Relaxed crystal structures

SrPbGeO5 (C2/c), relaxed in r2SCAN:
{"group": "C2/c", "cell": {"a": 7.026, "b": 9.586, "c": 7.42, "beta": 113}, "sites": [["Sr", "4e", 0, 0.3414, 0.25], ["Pb", "4a", 0, 0, 0], ["Ge", "4e", 0, 0.6846, 0.25], ["O", "4e", 0, 0.0895, 0.25], ["O", "8f", 0.1128, 0.2119, 0.6214], ["O", "8f", 0.1734, 0.4305, 0.9237]]}

SrPbGeO5 (P-1), relaxed in r2SCAN:
{"group": "P-1", "cell": {"a": 5.984, "b": 7.428, "c": 7.02, "alpha": 66.95, "beta": 126.85, "gamma": 104.64}, "sites": [["Sr", "2i", 0.3173, 0.7299, 0.1516], ["Pb", "1b", 0, 0, 0.5], ["Pb", "1g", 0, 0.5, 0.5], ["Ge", "2i", 0.3687, 0.2427, 0.1883], ["O", "2i", 0.1224, 0.0792, 0.2347], ["O", "2i", 0.1542, 0.4259, 0.9045], ["O", "2i", 0.1787, 0.2575, 0.5787], ["O", "2i", 0.4168, 0.6312, 0.5877], ["O", "2i", 0.4308, 0.8869, 0.8212]]}

KSrBiWO6 (P42/nnm), relaxed in r2SCAN:
{"group": "P4_2/nnm", "origin": 2, "cell": {"a": 8.411, "c": 8.287}, "sites": [["K", "4c", 0.25, 0.25, 0.25], ["Sr", "2a", 0.25, 0.75, 0.25], ["Sr", "2b", 0.75, 0.25, 0.25], ["Bi", "4e", 0, 0, 0.5], ["W", "4f", 0, 0, 0], ["O", "8m", 0.0404, 0.9596, 0.2247], ["O", "16n", 0.0048, 0.7255, 0.5413]]}

CsSr2Nb3O10 (P4/mmm), relaxed in r2SCAN:
{"group": "P4/mmm", "cell": {"a": 3.944, "c": 15.415}, "sites": [["Cs", "1a", 0, 0, 0], ["Sr", "2g", 0, 0, 0.3562], ["Nb", "1d", 0.5, 0.5, 0.5], ["Nb", "2h", 0.5, 0.5, 0.2178], ["O", "2e", 0, 0.5, 0.5], ["O", "2h", 0.5, 0.5, 0.1036], ["O", "2h", 0.5, 0.5, 0.3736], ["O", "4i", 0, 0.5, 0.2443]]}
